Relaxed surfaces of NiCo3AlSi3 (R3)

Miller indices refer to the conventional cell with roughly a = 6.3 Å, c = 7.8 Å. A slab's termination, or an adsorbate's site, needn't be the most stable one. Unless it was free, the lattice is the bulk crystal's, which may come from another functional.

A (11-23) slab (4 Al, 12 Co, 4 Ni and 12 Si atoms), relaxed in RPBE with the first 16 atoms held:
32
Lattice="4.5111 0 0 -0.065 10.0286 0 0 0 20.7157" pbc="T T F"
Si 3.803 1.999 5.811
Co 2.82 6.918 5.93
Ni 3.789 4.325 6.041
Al 0.586 7.723 5.956
Si 2.756 9.312 6.003
Co 1.6 2.752 6.221
Co 0.548 0.127 6.35
Si 1.497 5.076 6.266
Co 2.831 0.843 7.789
Si 3.698 6.014 7.806
Si 2.826 3.332 8.048
Ni 3.683 8.367 7.996
Al 0.601 1.734 8.151
Co 1.527 6.8 8.22
Co 0.504 4.201 8.319
Si 1.359 9.159 8.399
Si 3.662 0.04 9.846
Co 2.779 4.868 9.788
Ni 3.686 2.38 10.019
Si 2.761 7.344 10.071
Al 0.528 5.753 10.17
Co 1.48 0.804 10.255
Co 0.418 8.249 10.333
Si 1.377 3.167 10.448
Co 2.653 8.945 11.745
Si 3.682 4.1 11.977
Ni 3.69 6.458 12.038
Si 2.756 1.36 12.195
Co 1.469 4.83 12.176
Co 0.455 2.202 12.286
Al 0.395 9.753 12.301
Si 1.403 7.141 12.396

A (11-23) slab with C added as an adsorbate (8 Al, 1 C, 24 Co, 8 Ni and 24 Si atoms), relaxed in RPBE with the first 32 atoms held:
65
Lattice="9.0221 0 0 -0.065 10.0286 0 0 0 20.7157" pbc="T T F"
Si 3.803 1.999 5.811
Si 8.314 1.999 5.811
Co 2.82 6.918 5.93
Co 7.331 6.918 5.93
Ni 3.789 4.325 6.041
Ni 8.3 4.325 6.041
Al 0.586 7.723 5.956
Al 5.097 7.723 5.956
Si 2.756 9.312 6.003
Si 7.267 9.312 6.003
Co 1.6 2.752 6.221
Co 6.111 2.752 6.221
Co 0.548 0.127 6.35
Co 5.059 0.127 6.35
Si 1.497 5.076 6.266
Si 6.008 5.076 6.266
Co 2.831 0.843 7.789
Co 7.342 0.843 7.789
Si 3.698 6.014 7.806
Si 8.209 6.014 7.806
Si 2.826 3.332 8.048
Si 7.337 3.332 8.048
Ni 3.683 8.367 7.996
Ni 8.194 8.367 7.996
Al 0.601 1.734 8.151
Al 5.112 1.734 8.151
Co 1.527 6.8 8.22
Co 6.038 6.8 8.22
Co 0.504 4.201 8.319
Co 5.015 4.201 8.319
Si 1.359 9.159 8.399
Si 5.87 9.159 8.399
Si 3.682 0.033 9.833
Si 8.185 0.033 9.845
Co 2.768 4.869 9.813
Co 7.276 4.879 9.78
Ni 3.683 2.384 10.046
Ni 8.177 2.37 10.022
Si 7.283 7.344 10.071
Si 2.759 7.356 10.085
Co 6.009 0.79 10.244
Al 0.526 5.753 10.174
Al 5.031 5.764 10.17
Co 1.499 0.81 10.269
Si 1.36 3.152 10.335
Co 4.932 8.249 10.342
Co 0.434 8.251 10.338
Si 5.894 3.161 10.42
Co 7.186 8.931 11.763
Co 2.658 8.974 11.795
Si 8.097 4.077 11.922
Si 3.718 4.097 12.019
Ni 8.218 6.423 12.035
Ni 3.661 6.431 12.053
Si 2.849 1.307 12.167
Si 7.283 1.325 12.218
Co 5.947 4.833 12.193
Co 5.056 2.215 12.282
Co 0.51 2.327 12.297
Co 1.457 4.694 12.275
Al 0.4 9.781 12.304
Al 4.953 9.757 12.308
Si 1.395 7.144 12.41
Si 5.907 7.138 12.398
C 2.108 3.035 12.863

A (11-23) slab with C added as an adsorbate (8 Al, 1 C, 24 Co, 8 Ni and 24 Si atoms), relaxed in RPBE with the first 32 atoms held:
65
Lattice="9.0221 0 0 -0.065 10.0286 0 0 0 20.7157" pbc="T T F"
Si 1.415 7.137 5.809
Si 5.926 7.137 5.809
Co 0.472 2.199 5.934
Co 4.983 2.199 5.934
Al 0.42 9.753 5.916
Al 4.931 9.753 5.916
Si 2.775 1.356 6.022
Si 7.286 1.356 6.022
Co 1.469 4.822 6.032
Co 5.98 4.822 6.032
Si 3.683 4.094 6.234
Si 8.194 4.094 6.234
Ni 3.697 6.454 6.173
Ni 8.208 6.454 6.173
Co 2.676 8.942 6.458
Co 7.188 8.942 6.458
Si 1.359 3.159 7.789
Si 5.87 3.159 7.789
Co 0.439 8.23 7.868
Co 4.951 8.23 7.868
Co 1.527 0.8 7.967
Co 6.038 0.8 7.967
Al 0.536 5.762 8.036
Al 5.047 5.762 8.036
Si 2.761 7.36 8.14
Si 7.272 7.36 8.14
Ni 3.683 2.367 8.191
Ni 8.194 2.367 8.191
Si 3.698 0.014 8.382
Si 8.209 0.014 8.382
Co 2.766 4.871 8.399
Co 7.277 4.871 8.399
Si 1.378 9.143 9.814
Si 5.884 9.134 9.829
Co 0.558 4.204 9.889
Co 5.044 4.204 9.864
Al 0.579 1.752 10.013
Co 1.525 6.814 9.99
Co 6.034 6.805 9.99
Al 5.1 1.731 10.064
Si 7.328 3.338 10.167
Si 2.84 3.356 10.182
Ni 8.247 8.345 10.215
Ni 3.706 8.359 10.24
Co 7.345 0.834 10.378
Si 3.722 5.998 10.413
Si 8.235 5.99 10.395
Co 2.801 0.83 10.491
Co 5.193 0.106 11.852
Co 0.569 0.283 11.898
Co 1.584 2.663 11.985
Co 6.082 2.776 11.994
Si 1.483 5.082 11.963
Si 5.995 5.084 11.959
Ni 3.763 4.293 12.173
Ni 8.308 4.295 12.158
Si 7.328 9.268 12.208
Co 2.832 6.906 12.291
Co 7.379 6.882 12.272
Al 5.15 7.689 12.281
Al 0.619 7.766 12.264
Si 8.172 1.979 12.396
Si 2.963 9.222 12.357
C 2.238 0.918 12.55
Si 3.885 1.963 12.508
